Relaxed structures from a DFT study of the aqueous cleavage of the Si-O bond of Si(CH3)2(OH)-OSiH3 (a cluster model of a low-k organosilicate) by HF with H3O⁺; 3 further explicit waters, its parts already together

They can include metastable forms and fragments. Learned potentials proposed many of the starting structures.

The reactants' complex (2 C, 1 F, 20 H, 6 O and 2 Si atoms, charge +1, singlet), relaxed in B3LYP-D4 in a continuum of water:
31
pbc="F F F"
C 2.368 2.097 -1.574
Si 1.216 1.301 -0.369
C 0.375 2.425 0.825
O 2.065 0.18 0.553
O 0.037 0.455 -1.191
Si -0.085 -0.484 -2.557
F -0.173 -3.349 0.489
O -1.266 -0.376 2.84
O 0.814 -1.55 2.038
O -2.273 0.017 0.346
O -2.347 -2.615 -0.112
H 3.157 2.654 -1.043
H 1.822 2.803 -2.221
H 2.853 1.345 -2.219
H -0.199 1.852 1.569
H 1.119 3.037 1.359
H -0.317 3.102 0.299
H 2.849 -0.241 0.163
H -1.51 -0.843 -2.715
H 0.385 0.284 -3.734
H 0.737 -1.707 -2.401
H -0.03 -1.048 2.408
H -1.064 0.46 3.288
H -2.524 -2.771 -1.055
H -1.712 -0.126 1.991
H 1.33 -0.889 1.466
H 0.474 -2.275 1.43
H -3.032 0.58 0.13
H -1.528 0.329 -0.214
H -1.149 -3.024 0.194
H -2.395 -1.625 0.02

The products' complex (2 C, 1 F, 20 H, 6 O and 2 Si atoms, charge +1, singlet), relaxed in B3LYP-D4 in a continuum of water:
31
pbc="F F F"
C -2.435 1.899 0.309
Si -0.81 1.607 1.13
C -0.175 2.948 2.219
O 0.382 1.214 0.053
O -0.364 -0.901 -1.572
Si -1.563 -0.897 -2.735
F -1.007 0.262 2.07
O 2.684 0.334 1.25
O -0.363 -2.186 0.811
O 2.253 -1.775 -1.972
O 2.256 -2.074 0.568
H -3.21 2.125 1.059
H -2.756 1.014 -0.263
H -2.365 2.753 -0.384
H -0.019 3.869 1.634
H 0.785 2.662 2.678
H -0.896 3.168 3.022
H 0.174 0.533 -0.631
H -1.301 0.287 -3.58
H -2.896 -0.801 -2.094
H -1.494 -2.135 -3.549
H 2.489 -1.113 0.886
H 3.49 0.706 0.859
H -0.467 -1.481 -0.772
H 1.326 -1.448 -2.024
H -0.827 -3.009 1.03
H -0.695 -1.507 1.429
H 2.328 -2.037 -0.46
H 2.274 -2.587 -2.503
H 1.929 0.765 0.779
H 1.272 -2.195 0.752
